Relaxed structures: I4/mmm In(101) on P63mc MoN(10-10)

10 cells of In(101) on 3 of MoN(10-10), with [10-1] along [1-210]; the film is strained by +2.3% and −0.5% in the plane and −1.3% along its normal. The learned potential PET-MAD placed the film on the substrate, for up to three pairs of terminations. DFT then relaxed up to 6 Å on each side of the interface, with the rest of the substrate held and the rest of the film rigid, and the same atoms of each slab alone.

The interface (In50Mo72N72), relaxed in r2SCAN+rVV10:
194
Lattice="0 5.7333 0 -16.9112 0 0 0 0 40.32" pbc="T T F"
N -12.697 1.425 7.062
N -7.06 1.425 7.062
N -1.423 1.425 7.062
N -12.7 4.296 7.062
N -7.063 4.296 7.062
N -1.426 4.296 7.062
Mo -14.025 2.859 7.848
Mo -11.372 2.867 7.797
Mo -8.387 2.859 7.848
Mo -5.735 2.867 7.797
Mo -2.75 2.859 7.848
Mo -0.098 2.867 7.797
Mo -13.968 5.731 7.764
Mo -11.333 5.729 7.848
Mo -8.331 5.731 7.764
Mo -5.696 5.729 7.848
Mo -2.694 5.731 7.764
Mo -0.059 5.729 7.848
N -15.507 1.426 8.278
N -9.87 1.426 8.278
N -4.233 1.426 8.278
N -15.504 4.297 8.275
N -9.867 4.297 8.275
N -4.23 4.297 8.275
N -12.635 2.859 9.378
N -6.998 2.859 9.378
N -1.361 2.859 9.378
N -12.76 5.726 9.365
N -7.123 5.726 9.365
N -1.486 5.726 9.365
Mo -16.884 1.347 10.101
Mo -11.247 1.347 10.101
Mo -5.61 1.347 10.101
Mo -16.884 4.372 10.099
Mo -11.247 4.372 10.099
Mo -5.61 4.372 10.099
Mo -14.126 1.515 10.159
Mo -8.489 1.515 10.159
Mo -2.852 1.515 10.159
Mo -14.125 4.21 10.161
Mo -8.488 4.21 10.161
Mo -2.85 4.21 10.161
N -15.61 2.862 10.971
N -9.973 2.862 10.971
N -4.336 2.862 10.971
N -15.462 5.728 10.972
N -9.825 5.728 10.972
N -4.188 5.728 10.972
N -12.653 1.433 11.788
N -7.016 1.433 11.788
N -1.379 1.433 11.788
N -12.655 4.3 11.788
N -7.018 4.3 11.788
N -1.381 4.3 11.788
Mo -14.083 2.867 12.51
Mo -8.446 2.867 12.51
Mo -2.809 2.867 12.51
Mo -14.118 0 12.644
Mo -11.299 0 12.644
Mo -8.481 0 12.644
Mo -5.662 0 12.644
Mo -2.844 0 12.644
Mo -0.025 0 12.644
Mo -16.901 2.867 12.777
Mo -11.264 2.867 12.777
Mo -5.627 2.867 12.777
N -15.455 1.432 13.471
N -9.818 1.432 13.471
N -4.181 1.432 13.471
N -15.455 4.301 13.471
N -9.818 4.301 13.471
N -4.181 4.301 13.471
N -12.637 0 14.297
N -7 0 14.297
N -1.363 0 14.297
N -12.814 2.867 14.299
N -7.177 2.867 14.299
N -1.54 2.867 14.299
Mo -16.901 1.549 15.06
Mo -11.264 1.549 15.06
Mo -5.627 1.549 15.06
Mo -16.901 4.184 15.06
Mo -11.264 4.184 15.06
Mo -5.627 4.184 15.06
Mo -14.083 1.318 15.193
Mo -8.446 1.318 15.193
Mo -2.809 1.318 15.193
Mo -14.083 4.416 15.193
Mo -8.446 4.416 15.193
Mo -2.809 4.416 15.193
N -15.634 0.001 15.961
N -10.004 0.001 15.956
N -4.357 0.001 15.95
N -15.451 2.868 15.958
N -9.797 2.867 15.961
N -4.171 2.867 15.978
N -12.644 1.442 16.777
N -7.002 1.444 16.78
N -1.371 1.445 16.783
N -12.634 4.293 16.779
N -6.993 4.291 16.781
N -1.362 4.291 16.785
Mo -14.072 5.726 17.517
Mo -8.435 5.726 17.512
Mo -2.799 5.727 17.503
Mo -14.122 2.876 17.621
Mo -11.305 2.859 17.625
Mo -8.482 2.874 17.636
Mo -0.032 2.86 17.635
Mo -11.277 0.009 17.747
Mo -5.638 0.01 17.729
Mo -5.666 2.861 17.654
Mo -2.839 2.874 17.66
Mo -0.008 0.01 17.752
N -15.477 1.432 18.41
N -9.837 1.428 18.406
N -4.191 1.424 18.416
N -15.489 4.305 18.412
N -9.848 4.306 18.406
N -4.202 4.312 18.415
N -7.158 0.004 19.247
N -12.79 0.006 19.3
N -1.534 0.005 19.276
N -12.632 2.871 19.259
N -1.34 2.871 19.331
N -6.987 2.87 19.351
Mo -16.899 1.314 19.982
Mo -5.629 1.323 19.952
Mo -11.261 1.351 19.967
Mo -14.121 1.606 20.038
Mo -8.498 1.575 20.045
Mo -14.119 4.142 20.037
Mo -8.5 4.171 20.042
Mo -16.902 4.435 19.987
Mo -11.263 4.4 19.966
Mo -5.633 4.423 19.953
Mo -2.853 1.602 20.077
Mo -2.854 4.147 20.069
N -15.363 0.005 20.753
N -9.785 0.001 20.761
N -4.127 0.003 20.782
N -15.672 2.869 20.809
N -10.026 2.87 20.808
N -4.436 2.869 20.79
In -12.536 2.864 22.447
In -7.284 5.725 22.427
In -0.965 0.037 22.57
In -2.059 2.899 22.718
In -11.075 5.724 22.746
In -8.761 2.833 22.795
In -5.427 2.834 22.876
In -14.427 5.697 22.86
In -15.729 2.83 23.046
In -4.121 5.682 23.021
In -9.21 0.173 25.246
In -10.873 3.048 25.166
In -16.094 0.136 25.48
In -6.008 0.157 25.484
In -12.574 0.147 25.582
In -2.368 0.149 25.578
In -7.411 3.03 25.625
In -3.948 3.008 25.627
In -0.688 3.025 25.581
In -14.034 2.997 25.662
In -13.831 0.691 28.354
In -10.449 0.691 28.354
In -7.066 0.691 28.354
In -3.684 0.691 28.354
In -0.302 0.691 28.354
In -15.522 3.558 28.354
In -12.14 3.558 28.354
In -8.757 3.558 28.354
In -5.375 3.558 28.354
In -1.993 3.558 28.354
In -15.521 1.659 30.943
In -12.139 1.659 30.943
In -8.757 1.659 30.943
In -5.375 1.659 30.943
In -1.992 1.659 30.943
In -13.83 4.525 30.943
In -10.448 4.525 30.943
In -7.066 4.525 30.943
In -3.683 4.525 30.943
In -0.301 4.525 30.943
In -13.831 2.628 33.63
In -10.449 2.628 33.63
In -7.066 2.628 33.63
In -3.684 2.628 33.63
In -0.302 2.628 33.63
In -15.522 5.495 33.63
In -12.14 5.495 33.63
In -8.758 5.495 33.63
In -5.375 5.495 33.63
In -1.993 5.495 33.63

The strained slab of I4/mmm In(101) alone (In50), relaxed in r2SCAN+rVV10:
50
Lattice="0 5.7333 0 -16.9112 0 0 0 0 24" pbc="T T F"
In -15.906 2.328 6.628
In -12.526 2.327 6.623
In -9.144 2.324 6.625
In -5.759 2.32 6.627
In -2.376 2.325 6.627
In -14.219 5.194 6.624
In -10.837 5.193 6.627
In -7.454 5.188 6.626
In -4.071 5.188 6.627
In -0.689 5.194 6.628
In -15.924 0.415 9.349
In -12.544 0.416 9.347
In -9.162 0.419 9.348
In -5.781 0.419 9.349
In -2.398 0.419 9.349
In -14.229 3.281 9.348
In -10.85 3.283 9.348
In -7.468 3.286 9.348
In -4.085 3.286 9.349
In -0.702 3.284 9.349
In -14.244 1.314 11.989
In -10.862 1.314 11.989
In -7.479 1.314 11.989
In -4.097 1.314 11.989
In -0.715 1.314 11.989
In -15.935 4.18 11.989
In -12.553 4.18 11.989
In -9.171 4.18 11.989
In -5.788 4.18 11.989
In -2.406 4.18 11.989
In -15.935 2.281 14.579
In -12.552 2.281 14.579
In -9.17 2.281 14.579
In -5.788 2.281 14.579
In -2.406 2.281 14.579
In -14.243 5.148 14.579
In -10.861 5.148 14.579
In -7.479 5.148 14.579
In -4.097 5.148 14.579
In -0.715 5.148 14.579
In -15.935 0.384 17.265
In -12.553 0.384 17.265
In -9.171 0.384 17.265
In -5.788 0.384 17.265
In -2.406 0.384 17.265
In -14.244 3.251 17.265
In -10.862 3.251 17.265
In -7.48 3.251 17.265
In -4.097 3.251 17.265
In -0.715 3.251 17.265

The interface (In50Mo72N72), relaxed in r2SCAN+rVV10:
194
Lattice="0 5.7333 0 -16.9112 0 0 0 0 40.32" pbc="T T F"
N -12.651 2.861 7.064
N -7.014 2.861 7.064
N -1.377 2.861 7.064
N -12.689 5.728 7.053
N -7.052 5.728 7.053
N -1.415 5.728 7.053
Mo -11.365 1.385 7.805
Mo -5.728 1.385 7.805
Mo -0.091 1.385 7.805
Mo -14.015 1.468 7.817
Mo -8.378 1.468 7.817
Mo -2.741 1.468 7.817
Mo -14.015 4.26 7.817
Mo -11.367 4.346 7.803
Mo -8.378 4.26 7.817
Mo -5.729 4.346 7.803
Mo -2.741 4.26 7.817
Mo -0.092 4.346 7.803
N -15.521 2.864 8.281
N -9.884 2.864 8.281
N -4.247 2.864 8.281
N -15.475 5.729 8.286
N -9.838 5.729 8.286
N -4.2 5.729 8.286
N -12.676 1.429 9.367
N -7.039 1.429 9.367
N -1.402 1.429 9.367
N -12.668 4.292 9.367
N -7.03 4.292 9.367
N -1.393 4.292 9.367
Mo -16.865 0.001 10.099
Mo -11.228 0.001 10.099
Mo -5.591 0.001 10.099
Mo -14.129 2.87 10.065
Mo -8.492 2.87 10.065
Mo -2.855 2.87 10.065
Mo -14.112 5.723 10.102
Mo -8.475 5.723 10.102
Mo -2.838 5.723 10.102
Mo -16.89 2.856 10.181
Mo -11.253 2.856 10.181
Mo -5.616 2.856 10.181
N -15.462 1.425 10.971
N -9.825 1.425 10.971
N -4.188 1.425 10.971
N -15.473 4.301 10.971
N -9.836 4.301 10.971
N -4.199 4.301 10.971
N -12.8 2.866 11.794
N -7.163 2.866 11.794
N -1.526 2.866 11.794
N -12.625 5.732 11.781
N -6.988 5.732 11.781
N -1.351 5.732 11.781
Mo -16.901 1.549 12.576
Mo -11.264 1.549 12.576
Mo -5.627 1.549 12.576
Mo -16.901 4.184 12.576
Mo -11.264 4.184 12.576
Mo -5.627 4.184 12.576
Mo -14.083 1.318 12.71
Mo -8.446 1.318 12.71
Mo -2.809 1.318 12.71
Mo -14.083 4.416 12.71
Mo -8.446 4.416 12.71
Mo -2.809 4.416 12.71
N -15.633 0 13.471
N -9.996 0 13.471
N -4.359 0 13.471
N -15.455 2.867 13.472
N -9.818 2.867 13.472
N -4.181 2.867 13.472
N -12.637 1.435 14.299
N -7 1.435 14.299
N -1.363 1.435 14.299
N -12.637 4.299 14.299
N -7 4.299 14.299
N -1.363 4.299 14.299
Mo -14.083 0 14.992
Mo -8.446 0 14.992
Mo -2.809 0 14.992
Mo -14.118 2.867 15.126
Mo -11.299 2.867 15.126
Mo -8.481 2.867 15.126
Mo -5.662 2.867 15.126
Mo -2.844 2.867 15.126
Mo -0.025 2.867 15.126
Mo -16.901 0 15.259
Mo -11.264 0 15.259
Mo -5.627 0 15.259
N -4.179 1.441 15.943
N -9.817 4.293 15.941
N -15.439 1.44 15.958
N -9.823 1.439 15.973
N -15.475 4.293 15.955
N -4.18 4.293 15.975
N -1.526 0.002 16.779
N -12.652 2.864 16.774
N -7.016 2.866 16.773
N -1.386 2.871 16.778
N -12.798 5.729 16.78
N -7.166 5.729 16.78
Mo -5.638 1.336 17.543
Mo -16.905 1.346 17.562
Mo -11.278 1.332 17.6
Mo -11.259 4.386 17.559
Mo -5.633 4.385 17.593
Mo 0 4.395 17.603
Mo -14.063 1.507 17.705
Mo -8.43 1.507 17.714
Mo -2.814 1.515 17.683
Mo -14.082 4.215 17.675
Mo -8.436 4.208 17.679
Mo -2.788 4.234 17.712
N -4.204 0.015 18.388
N -15.594 2.86 18.396
N -9.956 2.865 18.405
N -4.335 2.868 18.409
N -15.463 5.728 18.383
N -9.813 5.729 18.393
N -1.393 1.449 19.24
N -12.665 4.291 19.227
N -6.925 1.463 19.291
N -7.088 4.316 19.32
N -12.64 1.44 19.404
N -1.362 4.3 19.41
Mo -2.832 0.044 19.935
Mo -2.846 2.828 19.937
Mo -14.111 2.923 19.948
Mo -14.106 5.7 19.944
Mo -16.851 0.114 20.01
Mo -8.454 0.143 19.977
Mo -8.463 2.795 19.963
Mo -11.213 5.615 19.996
Mo -5.586 5.621 20.025
Mo -16.853 2.752 20.072
Mo -11.221 3.005 20.084
Mo -5.595 3.048 20.12
N -9.948 1.431 20.739
N -15.359 1.433 20.812
N -4.28 1.441 20.756
N -15.554 4.311 20.758
N -9.696 4.318 20.798
N -4.048 4.314 20.821
In -12.848 4.292 22.427
In -1.187 1.386 22.475
In -7.444 1.76 22.567
In -6.464 4.629 22.71
In -14.32 1.397 22.849
In -11.029 1.417 22.815
In -16.598 4.229 22.793
In -3.004 4.289 22.912
In -4.307 1.422 22.985
In -9.712 4.301 23.03
In -14.571 4.467 25.185
In -16.32 1.584 25.277
In -9.372 1.695 25.424
In -6.146 1.725 25.545
In -2.627 1.597 25.572
In -7.895 4.6 25.575
In -4.629 4.56 25.605
In -12.902 1.593 25.662
In -11.417 4.458 25.657
In -1.125 4.458 25.653
In -14.96 2.214 28.364
In -11.578 2.214 28.364
In -8.195 2.214 28.364
In -4.813 2.214 28.364
In -1.431 2.214 28.364
In -16.651 5.081 28.364
In -13.269 5.081 28.364
In -9.886 5.081 28.364
In -6.504 5.081 28.364
In -3.122 5.081 28.364
In -14.959 0.315 30.954
In -11.577 0.315 30.954
In -8.195 0.315 30.954
In -4.813 0.315 30.954
In -1.43 0.315 30.954
In -16.651 3.181 30.954
In -13.268 3.181 30.954
In -9.886 3.181 30.954
In -6.504 3.181 30.954
In -3.122 3.181 30.954
In -16.651 1.284 33.64
In -13.269 1.284 33.64
In -9.887 1.284 33.64
In -6.505 1.284 33.64
In -3.122 1.284 33.64
In -14.96 4.151 33.64
In -11.578 4.151 33.64
In -8.196 4.151 33.64
In -4.813 4.151 33.64
In -1.431 4.151 33.64
